Relaxed crystal structures

Mn2Fe3Co3 (Pmmm), relaxed in r2SCAN:
{"group": "Pmmm", "cell": {"a": 4.032, "b": 4.101, "c": 5.715}, "sites": [["Fe", "1a", 0, 0, 0], ["Fe", "2s", 0.5, 0, 0.254], ["Co", "1c", 0, 0, 0.5], ["Co", "1f", 0.5, 0.5, 0], ["Co", "1h", 0.5, 0.5, 0.5], ["Mn", "2r", 0, 0.5, 0.2549]]}

Fe3Co3Ni2 (Pmmm), relaxed in r2SCAN:
{"group": "Pmmm", "cell": {"a": 3.78, "b": 3.809, "c": 6.253}, "sites": [["Co", "1a", 0, 0, 0], ["Co", "2s", 0.5, 0, 0.2541], ["Fe", "1c", 0, 0, 0.5], ["Fe", "1f", 0.5, 0.5, 0], ["Fe", "1h", 0.5, 0.5, 0.5], ["Ni", "2r", 0, 0.5, 0.2515]]}

Fe3Co3Ni2 (R-3m), relaxed in r2SCAN:
{"group": "R-3m", "cell": {"a": 7.991, "c": 4.883}, "sites": [["Ni", "3a", 0, 0, 0], ["Ni", "3b", 0, 0, 0.5], ["Fe", "9e", 0.5, 0, 0], ["Co", "9d", 0.5, 0, 0.5]]}

Fe3Co3Ni2 (P4mm), relaxed in r2SCAN:
{"group": "P4mm", "cell": {"a": 2.849, "c": 11.056}, "sites": [["Fe", "1a", 0, 0, 0], ["Co", "1b", 0.5, 0.5, 0.1287], ["Fe", "1a", 0, 0, 0.2564], ["Co", "1b", 0.5, 0.5, 0.3827], ["Fe", "1a", 0, 0, 0.513], ["Co", "1b", 0.5, 0.5, 0.6361], ["Ni", "1a", 0, 0, 0.7571], ["Ni", "1b", 0.5, 0.5, 0.8835]]}

Mn2Fe3Ni3 (P-4m2), relaxed in r2SCAN:
{"group": "P-4m2", "cell": {"a": 4.044, "c": 5.875}, "sites": [["Fe", "1a", 0, 0, 0], ["Ni", "1b", 0.5, 0.5, 0], ["Ni", "1c", 0.5, 0.5, 0.5], ["Ni", "1d", 0, 0, 0.5], ["Mn", "2g", 0, 0.5, 0.2533], ["Fe", "2g", 0, 0.5, 0.7566]]}

Mn2Fe3Pd3 (P-4m2), relaxed in r2SCAN:
{"group": "P-4m2", "cell": {"a": 4.22, "c": 6.29}, "sites": [["Fe", "1a", 0, 0, 0], ["Pd", "1b", 0.5, 0.5, 0], ["Pd", "1c", 0.5, 0.5, 0.5], ["Pd", "1d", 0, 0, 0.5], ["Mn", "2g", 0, 0.5, 0.2474], ["Fe", "2g", 0, 0.5, 0.7649]]}

Mn2Fe3Ni3 (R-3m), relaxed in r2SCAN:
{"group": "R-3m", "cell": {"a": 4.059, "c": 20.186}, "sites": [["Fe", "3a", 0, 0, 0], ["Mn", "6c", 0, 0, 0.1251], ["Ni", "6c", 0, 0, 0.2512], ["Fe", "6c", 0, 0, 0.3744], ["Ni", "3b", 0, 0, 0.5]]}

Mn2Fe3Rh3 (P-4m2), relaxed in r2SCAN:
{"group": "P-4m2", "cell": {"a": 4.249, "c": 5.956}, "sites": [["Fe", "1a", 0, 0, 0], ["Rh", "1b", 0.5, 0.5, 0], ["Rh", "1c", 0.5, 0.5, 0.5], ["Rh", "1d", 0, 0, 0.5], ["Mn", "2g", 0, 0.5, 0.2501], ["Fe", "2g", 0, 0.5, 0.7556]]}

Mn2Fe3Ni3 (R3m), relaxed in r2SCAN:
{"group": "R3m", "cell": {"a": 4.082, "c": 19.986}, "sites": [["Fe", "3a", 0, 0, 0], ["Fe", "3a", 0, 0, 0.1221], ["Ni", "3a", 0, 0, 0.2479], ["Mn", "3a", 0, 0, 0.3739], ["Ni", "3a", 0, 0, 0.4987], ["Fe", "3a", 0, 0, 0.625], ["Ni", "3a", 0, 0, 0.7503], ["Mn", "3a", 0, 0, 0.8742]]}

Mn2Fe3Ni3 (P4/mmm), relaxed in r2SCAN:
{"group": "P4/mmm", "cell": {"a": 2.877, "c": 11.617}, "sites": [["Fe", "1a", 0, 0, 0], ["Fe", "2h", 0.5, 0.5, 0.1211], ["Ni", "2g", 0, 0, 0.2431], ["Mn", "2h", 0.5, 0.5, 0.3721], ["Ni", "1b", 0, 0, 0.5]]}

Mn2Fe3Ni3 (Pmm2), relaxed in r2SCAN:
{"group": "Pmm2", "cell": {"a": 2.932, "b": 4.047, "c": 8.111}, "sites": [["Fe", "1a", 0, 0, 0.0106], ["Fe", "1d", 0.5, 0.5, 0], ["Ni", "1b", 0, 0.5, 0.2472], ["Fe", "1c", 0.5, 0, 0.2465], ["Ni", "1a", 0, 0, 0.4935], ["Mn", "1d", 0.5, 0.5, 0.4981], ["Ni", "1b", 0, 0.5, 0.7521], ["Mn", "1c", 0.5, 0, 0.7499]]}
